Relaxed structures from a DFT study of the fcc Cu(111) / 3 B atoms per nm² / fcc Cu(111) junction

They can include metastable forms and reference structures, such as a clean host or a free molecule. Learned potentials proposed many of the starting structures, and made any amorphous part.

The stack (B2Cu119), relaxed in r2SCAN under constraints:
121
Lattice="8.7585 0 0 -4.3793 7.5851 0 0 0 32" pbc="T T F"
Cu 2.92 0 6.5
Cu 7.299 0 6.5
Cu 0.73 1.264 6.5
Cu 5.109 1.264 6.5
Cu -1.46 2.528 6.5
Cu 2.92 2.528 6.5
Cu 0.73 3.793 6.5
Cu 5.109 3.793 6.5
Cu -1.46 5.057 6.5
Cu 2.92 5.057 6.5
Cu -3.649 6.321 6.5
Cu 0.73 6.321 6.5
Cu 1.46 0 8.564
Cu 5.839 0 8.564
Cu -0.73 1.264 8.564
Cu 3.649 1.264 8.564
Cu 1.46 2.528 8.564
Cu 5.839 2.528 8.564
Cu -0.73 3.793 8.564
Cu 3.649 3.793 8.564
Cu -2.92 5.057 8.564
Cu 1.46 5.057 8.564
Cu -0.73 6.321 8.564
Cu 3.649 6.321 8.564
Cu 4.38 0.006 10.629
Cu 2.201 1.263 10.619
Cu 6.567 1.255 10.602
Cu 0.009 2.524 10.579
Cu 4.398 2.533 10.617
Cu -2.18 3.806 10.638
Cu 2.208 3.794 10.6
Cu -0.009 5.062 10.639
Cu 4.382 5.065 10.628
Cu 2.184 6.312 10.618
Cu -4.374 7.581 10.618
Cu -2.175 6.305 10.669
Cu 0.744 1.256 12.648
Cu 7.313 2.495 12.616
Cu 0.773 3.771 12.613
Cu 2.925 0.009 12.707
Cu 5.131 1.3 12.698
Cu 2.956 2.537 12.661
Cu 5.098 3.825 12.688
Cu 2.893 5.064 12.698
Cu -3.652 6.33 12.707
Cu 0.718 6.351 12.69
Cu 2.905 7.569 12.662
Cu -1.414 4.992 12.869
B -0.412 3.299 14.272
Cu 8.014 1.248 14.697
Cu 1.496 2.533 14.701
Cu 1.424 0.061 14.757
Cu 5.804 0.061 14.759
Cu 3.69 1.365 14.758
Cu 5.972 2.692 14.763
Cu 3.615 3.854 14.758
Cu 1.257 5.02 14.759
Cu 5.733 5.177 14.82
Cu 3.54 6.342 14.758
Cu -0.786 6.457 14.818
B -1.123 4.404 15.256
Cu -0.116 2.722 16.64
Cu 8.683 0.112 16.804
Cu 2.125 1.379 16.806
Cu 6.511 1.358 16.827
Cu 4.336 2.644 16.82
Cu 2.129 3.884 16.829
Cu 2.098 6.409 16.82
Cu 4.325 0.14 16.856
Cu 6.452 3.941 16.913
Cu -0.087 5.219 16.905
Cu 4.27 5.172 16.859
Cu -2.274 6.455 16.871
Cu 0.641 1.405 18.835
Cu 2.843 0.13 18.902
Cu 7.225 0.116 18.888
Cu 5.043 1.398 18.903
Cu -1.526 2.65 18.878
Cu 2.844 2.644 18.888
Cu 0.644 3.903 18.877
Cu 5.014 3.917 18.927
Cu 2.824 5.174 18.905
Cu 5.023 6.446 18.901
Cu 0.655 6.455 18.924
Cu -1.544 5.189 18.952
Cu 1.379 0.132 20.948
Cu -0.801 1.387 20.947
Cu 1.382 2.648 20.947
Cu 5.769 0.13 20.965
Cu 3.577 1.392 20.961
Cu 5.773 2.655 20.964
Cu -0.803 3.912 20.967
Cu 3.565 3.915 20.968
Cu 1.377 5.175 20.963
Cu 5.757 5.185 20.977
Cu 3.569 6.444 20.962
Cu -0.805 6.454 20.976
Cu -0.071 0.125 23.018
Cu 4.308 0.125 23.018
Cu 2.119 1.389 23.018
Cu 6.498 1.389 23.018
Cu -0.071 2.653 23.018
Cu 4.308 2.653 23.018
Cu -2.261 3.918 23.018
Cu 2.119 3.918 23.018
Cu -0.071 5.182 23.018
Cu 4.308 5.182 23.018
Cu -2.261 6.446 23.018
Cu 2.119 6.446 23.018
Cu 2.848 0.125 25.083
Cu 7.228 0.125 25.083
Cu 0.659 1.389 25.083
Cu 5.038 1.389 25.083
Cu -1.531 2.653 25.083
Cu 2.848 2.653 25.083
Cu 0.659 3.918 25.083
Cu 5.038 3.918 25.083
Cu -1.531 5.182 25.083
Cu 2.848 5.182 25.083
Cu -3.72 6.446 25.083
Cu 0.659 6.446 25.083

The stack (B2Cu119), relaxed in r2SCAN under constraints:
121
Lattice="8.7585 0 0 -4.3793 7.5851 0 0 0 32" pbc="T T F"
Cu 2.92 0 6.5
Cu 7.299 0 6.5
Cu 0.73 1.264 6.5
Cu 5.109 1.264 6.5
Cu -1.46 2.528 6.5
Cu 2.92 2.528 6.5
Cu 0.73 3.793 6.5
Cu 5.109 3.793 6.5
Cu -1.46 5.057 6.5
Cu 2.92 5.057 6.5
Cu -3.649 6.321 6.5
Cu 0.73 6.321 6.5
Cu 1.46 0 8.564
Cu 5.839 0 8.564
Cu -0.73 1.264 8.564
Cu 3.649 1.264 8.564
Cu 1.46 2.528 8.564
Cu 5.839 2.528 8.564
Cu -0.73 3.793 8.564
Cu 3.649 3.793 8.564
Cu -2.92 5.057 8.564
Cu 1.46 5.057 8.564
Cu -0.73 6.321 8.564
Cu 3.649 6.321 8.564
Cu 2.202 1.26 10.58
Cu 6.59 1.269 10.616
Cu 0.013 2.542 10.639
Cu 4.401 2.53 10.6
Cu -2.184 3.801 10.627
Cu 2.184 3.797 10.64
Cu 4.377 5.048 10.617
Cu -2.181 6.316 10.619
Cu 2.193 6.327 10.627
Cu 0.015 7.583 10.619
Cu 4.381 7.576 10.602
Cu 0.019 5.04 10.669
Cu 0.752 1.23 12.618
Cu 2.968 2.505 12.615
Cu -1.439 7.576 12.65
Cu 7.327 0.036 12.696
Cu 5.152 1.272 12.661
Cu -1.463 2.561 12.686
Cu 5.088 3.8 12.697
Cu -1.455 5.065 12.707
Cu 2.913 5.087 12.688
Cu 0.742 6.33 12.706
Cu 5.101 6.305 12.662
Cu 0.784 3.724 12.875
B 1.785 2.032 14.282
Cu 3.695 1.268 14.703
Cu -2.926 7.568 14.699
Cu 5.888 0.1 14.756
Cu -0.587 1.43 14.758
Cu 5.814 2.591 14.754
Cu 3.454 3.757 14.754
Cu -0.827 3.913 14.819
Cu 5.74 5.079 14.756
Cu 1.412 5.195 14.816
Cu -0.756 6.382 14.757
Cu 3.621 6.382 14.754
B 1.073 3.147 15.257
Cu 2.083 1.463 16.641
Cu -0.056 0.097 16.826
Cu 4.318 0.114 16.813
Cu 6.527 1.379 16.818
Cu 4.333 2.631 16.825
Cu 4.307 5.155 16.819
Cu -2.247 6.44 16.812
Cu -0.108 2.666 16.913
Cu 6.477 3.914 16.86
Cu 2.126 3.952 16.904
Cu -0.069 5.185 16.877
Cu 2.14 6.458 16.858
Cu 1.402 0.143 18.854
Cu 5.764 0.127 18.902
Cu 3.564 1.39 18.854
Cu 7.956 1.374 18.914
Cu 1.398 2.643 18.905
Cu 5.776 2.644 18.906
Cu -0.807 3.923 18.944
Cu 3.598 3.914 18.91
Cu -2.984 5.192 18.903
Cu 1.394 5.191 18.94
Cu -0.798 6.449 18.904
Cu 3.589 6.438 18.906
Cu 2.843 0.132 20.95
Cu 7.221 0.119 20.966
Cu 0.658 1.385 20.961
Cu 5.027 1.389 20.954
Cu 7.225 2.648 20.975
Cu 2.85 2.651 20.96
Cu 0.661 3.912 20.974
Cu 5.043 3.919 20.966
Cu -1.535 5.189 20.976
Cu 2.851 5.179 20.973
Cu -3.718 6.453 20.955
Cu 0.652 6.45 20.974
Cu 4.3 0.125 23.022
Cu 8.679 0.125 23.022
Cu 2.111 1.389 23.022
Cu 6.49 1.389 23.022
Cu -0.079 2.653 23.022
Cu 4.3 2.653 23.022
Cu 2.111 3.917 23.022
Cu 6.49 3.917 23.022
Cu -0.079 5.181 23.022
Cu 4.3 5.181 23.022
Cu -2.269 6.446 23.022
Cu 2.111 6.446 23.022
Cu 1.381 0.125 25.086
Cu 5.76 0.125 25.086
Cu 3.57 1.389 25.086
Cu 7.95 1.389 25.086
Cu 1.381 2.653 25.086
Cu 5.76 2.653 25.086
Cu -0.809 3.917 25.086
Cu 3.57 3.917 25.086
Cu 1.381 5.181 25.086
Cu 5.76 5.181 25.086
Cu -0.809 6.446 25.086
Cu 3.57 6.446 25.086

The stack (B2Cu119), relaxed in r2SCAN under constraints:
121
Lattice="8.7585 0 0 -4.3793 7.5851 0 0 0 32" pbc="T T F"
Cu 2.92 0 6.5
Cu 7.299 0 6.5
Cu 0.73 1.264 6.5
Cu 5.109 1.264 6.5
Cu -1.46 2.528 6.5
Cu 2.92 2.528 6.5
Cu 0.73 3.793 6.5
Cu 5.109 3.793 6.5
Cu -1.46 5.057 6.5
Cu 2.92 5.057 6.5
Cu -3.649 6.321 6.5
Cu 0.73 6.321 6.5
Cu 1.46 0 8.564
Cu 5.839 0 8.564
Cu -0.73 1.264 8.564
Cu 3.649 1.264 8.564
Cu 1.46 2.528 8.564
Cu 5.839 2.528 8.564
Cu -0.73 3.793 8.564
Cu 3.649 3.793 8.564
Cu -2.92 5.057 8.564
Cu 1.46 5.057 8.564
Cu -0.73 6.321 8.564
Cu 3.649 6.321 8.564
Cu 0.005 0.006 10.621
Cu 2.196 1.27 10.633
Cu 6.573 1.263 10.629
Cu 0.003 2.532 10.624
Cu 4.383 2.526 10.626
Cu -2.184 3.79 10.616
Cu 2.203 3.792 10.624
Cu 0.014 5.057 10.611
Cu 4.387 5.057 10.616
Cu -2.181 6.326 10.613
Cu 2.203 6.321 10.621
Cu 0.004 7.583 10.624
Cu 2.926 0.006 12.697
Cu 0.733 1.271 12.693
Cu 5.111 1.259 12.694
Cu -1.456 2.526 12.693
Cu 2.935 2.54 12.716
Cu 0.749 3.791 12.676
Cu 5.117 3.788 12.677
Cu -1.425 5.059 12.654
Cu 2.939 5.057 12.698
Cu -3.637 6.331 12.663
Cu 0.752 6.323 12.674
Cu 2.932 7.582 12.699
Cu -0.704 3.772 14.733
Cu -2.842 5.062 14.651
Cu 1.45 5.053 14.743
Cu -0.693 6.343 14.729
Cu 1.455 0.018 14.752
Cu 8.02 1.244 14.774
Cu 3.643 1.291 14.785
Cu 1.461 2.53 14.762
Cu 5.829 2.512 14.753
Cu 3.675 3.838 14.822
Cu 3.672 6.306 14.774
Cu 1.465 7.582 14.76
B 4.877 5.16 16.344
Cu 4.317 0.04 16.836
Cu 2.116 1.258 16.849
Cu 6.493 1.259 16.844
Cu -0.088 2.475 16.837
Cu 6.525 3.795 16.769
Cu -0.076 5.051 16.814
Cu -2.196 6.336 16.779
Cu 2.084 6.311 16.841
Cu 4.3 2.631 16.887
Cu 2.047 3.76 16.854
Cu 4.316 7.469 16.868
B 3.659 4.971 17.384
Cu 5.602 5.038 18.754
Cu 3.523 1.245 18.922
Cu 7.9 1.232 18.916
Cu 1.298 2.482 18.934
Cu 5.727 2.511 18.923
Cu -0.878 3.781 18.885
Cu 1.31 5.038 18.914
Cu -0.872 6.294 18.893
Cu -3.032 7.563 18.924
Cu 1.312 7.583 18.926
Cu 3.457 3.73 19.005
Cu 3.464 6.322 18.981
Cu -1.638 5.034 20.935
Cu 0.57 1.23 20.988
Cu 4.952 1.252 20.986
Cu 2.753 2.488 21.007
Cu 7.151 2.514 20.98
Cu 0.57 3.773 20.971
Cu 4.96 3.778 20.973
Cu 2.752 5.035 21.02
Cu 0.571 6.299 20.973
Cu 4.958 6.29 20.969
Cu -1.61 7.554 20.983
Cu 2.757 7.576 20.999
Cu 2.02 1.242 23.04
Cu 6.4 1.242 23.04
Cu -0.169 2.507 23.04
Cu 4.21 2.507 23.04
Cu 2.02 3.771 23.04
Cu 6.4 3.771 23.04
Cu -0.169 5.035 23.04
Cu 4.21 5.035 23.04
Cu -2.359 6.299 23.04
Cu 2.02 6.299 23.04
Cu -0.169 7.563 23.04
Cu 4.21 7.563 23.04
Cu 3.48 1.242 25.105
Cu 7.859 1.242 25.105
Cu 1.29 2.507 25.105
Cu 5.67 2.507 25.105
Cu -0.899 3.771 25.105
Cu 3.48 3.771 25.105
Cu 1.29 5.035 25.105
Cu 5.67 5.035 25.105
Cu -0.899 6.299 25.105
Cu 3.48 6.299 25.105
Cu -3.089 7.563 25.105
Cu 1.29 7.563 25.105

The stack (B2Cu119), relaxed in r2SCAN under constraints:
121
Lattice="8.7585 0 0 -4.3793 7.5851 0 0 0 32" pbc="T T F"
Cu 2.92 0 6.5
Cu 7.299 0 6.5
Cu 0.73 1.264 6.5
Cu 5.109 1.264 6.5
Cu -1.46 2.528 6.5
Cu 2.92 2.528 6.5
Cu 0.73 3.793 6.5
Cu 5.109 3.793 6.5
Cu -1.46 5.057 6.5
Cu 2.92 5.057 6.5
Cu -3.649 6.321 6.5
Cu 0.73 6.321 6.5
Cu 1.46 0 8.564
Cu 5.839 0 8.564
Cu -0.73 1.264 8.564
Cu 3.649 1.264 8.564
Cu 1.46 2.528 8.564
Cu 5.839 2.528 8.564
Cu -0.73 3.793 8.564
Cu 3.649 3.793 8.564
Cu -2.92 5.057 8.564
Cu 1.46 5.057 8.564
Cu -0.73 6.321 8.564
Cu 3.649 6.321 8.564
Cu 4.38 0.013 10.613
Cu 2.188 1.261 10.619
Cu 0.002 2.524 10.619
Cu 4.391 2.536 10.616
Cu -2.185 3.785 10.619
Cu 2.194 3.782 10.592
Cu -0.005 5.052 10.59
Cu 4.395 5.062 10.614
Cu -2.183 6.33 10.616
Cu 2.2 6.331 10.619
Cu 8.745 0.002 10.656
Cu 6.584 1.249 10.657
Cu 2.925 5.026 12.623
Cu 0.696 6.307 12.618
Cu 2.948 0.008 12.7
Cu 0.738 1.274 12.704
Cu 5.126 1.291 12.691
Cu -1.449 2.534 12.704
Cu 2.941 2.515 12.664
Cu 0.731 3.789 12.65
Cu 5.105 3.821 12.699
Cu -1.481 5.062 12.663
Cu -3.628 6.345 12.691
Cu 2.882 7.518 12.863
B 1.877 5.823 14.28
Cu 2.211 3.776 14.706
Cu -0.03 5.061 14.709
Cu 0.108 0.117 14.819
Cu 2.298 1.287 14.76
Cu 6.629 1.398 14.815
Cu 0.04 2.588 14.761
Cu 4.42 2.588 14.761
Cu -2.221 3.889 14.762
Cu 4.259 5.215 14.767
Cu -2.151 6.382 14.761
Cu 0.199 7.553 14.76
B 2.588 6.935 15.255
Cu 1.574 5.25 16.652
Cu 3.729 1.359 16.823
Cu 1.526 2.644 16.816
Cu -0.66 3.904 16.817
Cu 3.714 3.887 16.832
Cu -2.868 5.168 16.822
Cu -0.674 6.42 16.831
Cu 1.559 0.117 16.863
Cu 5.911 0.156 16.903
Cu -0.654 1.388 16.877
Cu 5.897 2.662 16.86
Cu 3.766 6.455 16.914
Cu 0.08 0.127 18.946
Cu 4.436 0.119 18.913
Cu 2.257 1.396 18.906
Cu 6.638 1.395 18.941
Cu 4.443 2.642 18.91
Cu 0.071 2.653 18.907
Cu -2.112 3.916 18.906
Cu 2.25 3.932 18.859
Cu 0.088 5.179 18.86
Cu 4.455 5.164 18.917
Cu -2.123 6.434 18.91
Cu 2.255 6.433 18.907
Cu 2.986 0.123 20.969
Cu 7.368 0.116 20.977
Cu 0.805 1.393 20.979
Cu 5.178 1.384 20.976
Cu -1.382 2.654 20.977
Cu 2.988 2.657 20.959
Cu 0.806 3.921 20.954
Cu 5.187 3.909 20.97
Cu -1.378 5.179 20.958
Cu 2.992 5.174 20.964
Cu -3.576 6.438 20.978
Cu 0.8 6.44 20.963
Cu 1.536 0.122 23.025
Cu 5.915 0.122 23.025
Cu -0.654 1.386 23.025
Cu 3.725 1.386 23.025
Cu 1.536 2.65 23.025
Cu 5.915 2.65 23.025
Cu -0.654 3.915 23.025
Cu 3.725 3.915 23.025
Cu -2.844 5.179 23.025
Cu 1.536 5.179 23.025
Cu -0.654 6.443 23.025
Cu 3.725 6.443 23.025
Cu 0.076 0.122 25.089
Cu 4.455 0.122 25.089
Cu 2.266 1.386 25.089
Cu 6.645 1.386 25.089
Cu 0.076 2.65 25.089
Cu 4.455 2.65 25.089
Cu -2.114 3.915 25.089
Cu 2.266 3.915 25.089
Cu 0.076 5.179 25.089
Cu 4.455 5.179 25.089
Cu -2.114 6.443 25.089
Cu 2.266 6.443 25.089

The stack (B2Cu119), relaxed in r2SCAN under constraints:
121
Lattice="8.7585 0 0 -4.3793 7.5851 0 0 0 32" pbc="T T F"
Cu 2.92 0 6.5
Cu 7.299 0 6.5
Cu 0.73 1.264 6.5
Cu 5.109 1.264 6.5
Cu -1.46 2.528 6.5
Cu 2.92 2.528 6.5
Cu 0.73 3.793 6.5
Cu 5.109 3.793 6.5
Cu -1.46 5.057 6.5
Cu 2.92 5.057 6.5
Cu -3.649 6.321 6.5
Cu 0.73 6.321 6.5
Cu 1.46 0 8.564
Cu 5.839 0 8.564
Cu -0.73 1.264 8.564
Cu 3.649 1.264 8.564
Cu 1.46 2.528 8.564
Cu 5.839 2.528 8.564
Cu -0.73 3.793 8.564
Cu 3.649 3.793 8.564
Cu -2.92 5.057 8.564
Cu 1.46 5.057 8.564
Cu -0.73 6.321 8.564
Cu 3.649 6.321 8.564
Cu 4.387 0.006 10.626
Cu 2.192 1.257 10.615
Cu 6.577 1.266 10.634
Cu 0.004 2.524 10.631
Cu 4.39 2.526 10.622
Cu -2.178 3.79 10.628
Cu 2.194 3.79 10.608
Cu 0.009 5.058 10.629
Cu 4.39 5.053 10.619
Cu -2.181 6.317 10.627
Cu 2.193 6.325 10.614
Cu -4.375 7.579 10.621
Cu 0.74 1.246 12.684
Cu 5.131 1.275 12.712
Cu -1.45 2.526 12.716
Cu 2.923 2.513 12.657
Cu 0.751 3.787 12.681
Cu 5.128 3.787 12.683
Cu -1.441 5.053 12.703
Cu 2.921 5.065 12.653
Cu -3.633 6.312 12.687
Cu 0.743 6.337 12.686
Cu -1.444 7.581 12.688
Cu 2.935 7.581 12.692
Cu 1.461 2.497 14.74
Cu 3.599 3.787 14.658
Cu 1.447 5.071 14.733
Cu 5.869 0.02 14.785
Cu 3.679 1.242 14.754
Cu -0.708 1.251 14.766
Cu 5.841 2.575 14.845
Cu -0.694 3.78 14.758
Cu 5.848 5.037 14.772
Cu -0.711 6.313 14.766
Cu 3.674 6.323 14.75
Cu -2.889 7.556 14.769
B 4.632 3.943 16.36
Cu 0.846 1.198 16.842
Cu 2.996 2.524 16.779
Cu 0.828 3.771 16.825
Cu -1.346 5.024 16.849
Cu 2.937 5.065 16.792
Cu 0.805 6.342 16.841
Cu -1.365 7.565 16.846
Cu 5.212 1.338 16.892
Cu -1.285 2.469 16.865
Cu -3.571 6.201 16.864
Cu 3.013 7.563 16.853
B 5.85 3.64 17.375
Cu 3.894 3.75 18.776
Cu -0.549 1.194 18.946
Cu 3.783 1.215 18.929
Cu 1.625 2.495 18.897
Cu -0.573 3.745 18.929
Cu 1.615 4.999 18.908
Cu -0.571 6.285 18.934
Cu 3.784 6.277 18.929
Cu -2.771 7.53 18.921
Cu 1.603 7.531 18.929
Cu 6.036 2.43 19.014
Cu -2.734 5.029 18.976
Cu 0.901 1.217 20.995
Cu 5.26 1.199 21.01
Cu -1.284 2.471 21.024
Cu 3.086 2.49 20.961
Cu 0.887 3.739 20.984
Cu 5.259 3.74 20.996
Cu -1.292 5.004 21.015
Cu 3.085 4.99 20.961
Cu -3.498 6.275 20.998
Cu 0.891 6.26 20.996
Cu -1.308 7.531 20.998
Cu 3.071 7.533 21
Cu 2.338 1.209 23.052
Cu 6.718 1.209 23.052
Cu 0.149 2.474 23.052
Cu 4.528 2.474 23.052
Cu -2.041 3.738 23.052
Cu 2.338 3.738 23.052
Cu 0.149 5.002 23.052
Cu 4.528 5.002 23.052
Cu -2.041 6.266 23.052
Cu 2.338 6.266 23.052
Cu -4.23 7.53 23.052
Cu 0.149 7.53 23.052
Cu -0.581 1.209 25.117
Cu 3.798 1.209 25.117
Cu 1.609 2.474 25.117
Cu 5.988 2.474 25.117
Cu -0.581 3.738 25.117
Cu 3.798 3.738 25.117
Cu -2.771 5.002 25.117
Cu 1.609 5.002 25.117
Cu -0.581 6.266 25.117
Cu 3.798 6.266 25.117
Cu -2.771 7.53 25.117
Cu 1.609 7.53 25.117

The stack (B2Cu118), relaxed in r2SCAN under constraints:
120
Lattice="8.7585 0 0 -4.3793 7.5851 0 0 0 32" pbc="T T F"
Cu 2.92 0 6.5
Cu 7.299 0 6.5
Cu 0.73 1.264 6.5
Cu 5.109 1.264 6.5
Cu -1.46 2.528 6.5
Cu 2.92 2.528 6.5
Cu 0.73 3.793 6.5
Cu 5.109 3.793 6.5
Cu -1.46 5.057 6.5
Cu 2.92 5.057 6.5
Cu -3.649 6.321 6.5
Cu 0.73 6.321 6.5
Cu 1.46 0 8.564
Cu 5.839 0 8.564
Cu -0.73 1.264 8.564
Cu 3.649 1.264 8.564
Cu 1.46 2.528 8.564
Cu 5.839 2.528 8.564
Cu -0.73 3.793 8.564
Cu 3.649 3.793 8.564
Cu -2.92 5.057 8.564
Cu 1.46 5.057 8.564
Cu -0.73 6.321 8.564
Cu 3.649 6.321 8.564
Cu 4.385 0.003 10.62
Cu 2.203 1.26 10.609
Cu 6.577 1.27 10.615
Cu 0.004 2.532 10.61
Cu 4.395 2.536 10.61
Cu -2.178 3.797 10.634
Cu 2.189 3.794 10.615
Cu 0.001 5.055 10.634
Cu 4.383 5.058 10.621
Cu -2.18 6.315 10.645
Cu 2.184 6.318 10.613
Cu -4.373 7.576 10.609
Cu 0.749 1.246 12.628
Cu 2.944 2.527 12.647
Cu 2.913 0.004 12.706
Cu 5.128 1.274 12.668
Cu -1.438 2.535 12.702
Cu 0.73 3.786 12.701
Cu 5.119 3.813 12.688
Cu -1.443 5.045 12.747
Cu 2.918 5.055 12.67
Cu -3.634 6.339 12.705
Cu 0.723 6.332 12.688
Cu 2.925 7.576 12.65
Cu 1.509 2.448 14.648
Cu 5.868 0.037 14.742
Cu -0.668 1.195 14.656
Cu 3.691 1.268 14.704
Cu 5.837 2.563 14.736
Cu 3.616 3.794 14.742
Cu 1.441 5.083 14.737
Cu 3.637 6.302 14.706
Cu -2.929 5.095 14.756
Cu -0.749 6.353 14.758
Cu -0.677 3.713 14.921
B 0.324 2.029 16.313
Cu 2.217 1.236 16.696
Cu 4.392 7.561 16.703
Cu 4.42 0.099 16.792
Cu 6.722 1.423 16.789
Cu 4.337 2.58 16.795
Cu 1.976 3.733 16.785
Cu 6.459 3.915 16.845
Cu 4.271 5.076 16.79
Cu -0.057 5.203 16.85
Cu -2.226 6.385 16.774
Cu 2.166 6.382 16.796
B -0.389 3.156 17.268
Cu 0.616 1.451 18.658
Cu 2.853 0.113 18.826
Cu 5.036 6.433 18.827
Cu 7.246 0.091 18.858
Cu 5.073 1.376 18.85
Cu 2.86 2.614 18.859
Cu 7.189 2.674 18.932
Cu 5.002 3.901 18.887
Cu 0.646 3.95 18.93
Cu 2.83 5.138 18.851
Cu -1.542 5.186 18.899
Cu 0.681 6.459 18.887
Cu 1.378 0.138 20.868
Cu 5.778 0.13 20.93
Cu -0.787 1.382 20.903
Cu 3.58 1.376 20.914
Cu 1.382 2.636 20.904
Cu 5.754 2.648 20.947
Cu 3.563 3.908 20.93
Cu 1.394 5.187 20.945
Cu 5.759 5.181 20.923
Cu -0.803 6.449 20.924
Cu 3.583 6.436 20.914
Cu -0.806 3.919 20.967
Cu -0.067 0.123 22.979
Cu 4.312 0.123 22.979
Cu 2.123 1.387 22.979
Cu 6.502 1.387 22.979
Cu -0.067 2.651 22.979
Cu 4.312 2.651 22.979
Cu -2.257 3.915 22.979
Cu 2.123 3.915 22.979
Cu -0.067 5.179 22.979
Cu 4.312 5.179 22.979
Cu -2.257 6.444 22.979
Cu 2.123 6.444 22.979
Cu 2.853 0.123 25.044
Cu 7.232 0.123 25.044
Cu 0.663 1.387 25.044
Cu 5.042 1.387 25.044
Cu -1.527 2.651 25.044
Cu 2.853 2.651 25.044
Cu 0.663 3.915 25.044
Cu 5.042 3.915 25.044
Cu -1.527 5.179 25.044
Cu 2.853 5.179 25.044
Cu -3.716 6.444 25.044
Cu 0.663 6.444 25.044

The stack (B2Cu120), relaxed in r2SCAN under constraints:
122
Lattice="8.7585 0 0 -4.3793 7.5851 0 0 0 32" pbc="T T F"
Cu 2.92 0 6.5
Cu 7.299 0 6.5
Cu 0.73 1.264 6.5
Cu 5.109 1.264 6.5
Cu -1.46 2.528 6.5
Cu 2.92 2.528 6.5
Cu 0.73 3.793 6.5
Cu 5.109 3.793 6.5
Cu -1.46 5.057 6.5
Cu 2.92 5.057 6.5
Cu -3.649 6.321 6.5
Cu 0.73 6.321 6.5
Cu 1.46 0 8.564
Cu 5.839 0 8.564
Cu -0.73 1.264 8.564
Cu 3.649 1.264 8.564
Cu 1.46 2.528 8.564
Cu 5.839 2.528 8.564
Cu -0.73 3.793 8.564
Cu 3.649 3.793 8.564
Cu -2.92 5.057 8.564
Cu 1.46 5.057 8.564
Cu -0.73 6.321 8.564
Cu 3.649 6.321 8.564
Cu 2.191 1.266 10.605
Cu 6.603 1.267 10.615
Cu 0.027 2.53 10.638
Cu 4.388 2.533 10.599
Cu -2.174 3.78 10.628
Cu 2.184 3.819 10.614
Cu 4.37 5.06 10.628
Cu -2.211 6.273 10.591
Cu 2.187 6.34 10.641
Cu 0.01 7.582 10.605
Cu 0.001 5.062 10.655
Cu -4.366 7.584 10.655
Cu 5.163 1.278 12.616
Cu 2.919 2.575 12.612
Cu -1.513 7.476 12.551
Cu 7.314 0.017 12.739
Cu 0.771 1.261 12.749
Cu -1.397 2.53 12.696
Cu 0.753 3.807 12.737
Cu 5.128 3.811 12.667
Cu -1.451 5.027 12.736
Cu 2.907 5.099 12.7
Cu 0.722 6.346 12.749
Cu 5.092 6.305 12.737
Cu 3.542 1.077 14.385
Cu 5.939 2.619 14.706
Cu 3.692 3.899 14.718
Cu 5.829 0.035 14.841
Cu -0.701 1.289 14.832
Cu 1.498 2.531 14.838
Cu -0.67 3.801 14.833
Cu -2.894 5.092 14.824
Cu 1.479 5.09 14.835
Cu 3.634 6.365 14.835
Cu -0.727 6.276 14.857
Cu -2.956 7.559 14.86
B 4.775 1.492 15.887
B 3.271 2.326 15.907
Cu -2.136 3.845 16.934
Cu 4.393 5.127 16.937
Cu 8.715 0.017 16.961
Cu 6.547 1.287 16.956
Cu -0.012 2.529 16.962
Cu 2.216 3.783 16.953
Cu 0.032 5.038 16.959
Cu -2.199 6.311 16.97
Cu 2.187 6.313 16.96
Cu 2.107 1.199 17.089
Cu -0.026 7.504 17.076
Cu 4.504 2.741 17.409
Cu 7.275 2.557 19.045
Cu 2.945 5.057 19.045
Cu 2.917 0.007 19.128
Cu 7.293 0.011 19.057
Cu 0.684 1.288 19.098
Cu 0.732 3.801 19.056
Cu -1.425 5.098 19.057
Cu 0.76 6.305 19.094
Cu -3.641 6.377 19.058
Cu 5.127 1.244 19.182
Cu 2.882 2.54 19.178
Cu 5.179 3.927 19.243
Cu -0.726 3.819 21.14
Cu 3.665 6.341 21.139
Cu 1.461 0.038 21.166
Cu 5.862 0 21.18
Cu -0.74 1.289 21.156
Cu 3.658 1.285 21.195
Cu 1.444 2.552 21.179
Cu 5.855 2.552 21.19
Cu 3.657 3.821 21.189
Cu -2.881 5.13 21.203
Cu 1.48 5.063 21.154
Cu -0.703 6.344 21.166
Cu 0.018 0.026 23.23
Cu 4.397 0.026 23.23
Cu 2.207 1.29 23.23
Cu 6.587 1.29 23.23
Cu 0.018 2.554 23.23
Cu 4.397 2.554 23.23
Cu -2.172 3.819 23.23
Cu 2.207 3.819 23.23
Cu 0.018 5.083 23.23
Cu 4.397 5.083 23.23
Cu -2.172 6.347 23.23
Cu 2.207 6.347 23.23
Cu 2.937 0.026 25.294
Cu 7.317 0.026 25.294
Cu 0.748 1.29 25.294
Cu 5.127 1.29 25.294
Cu -1.442 2.554 25.294
Cu 2.937 2.554 25.294
Cu 0.748 3.819 25.294
Cu 5.127 3.819 25.294
Cu -1.442 5.083 25.294
Cu 2.937 5.083 25.294
Cu -3.632 6.347 25.294
Cu 0.748 6.347 25.294
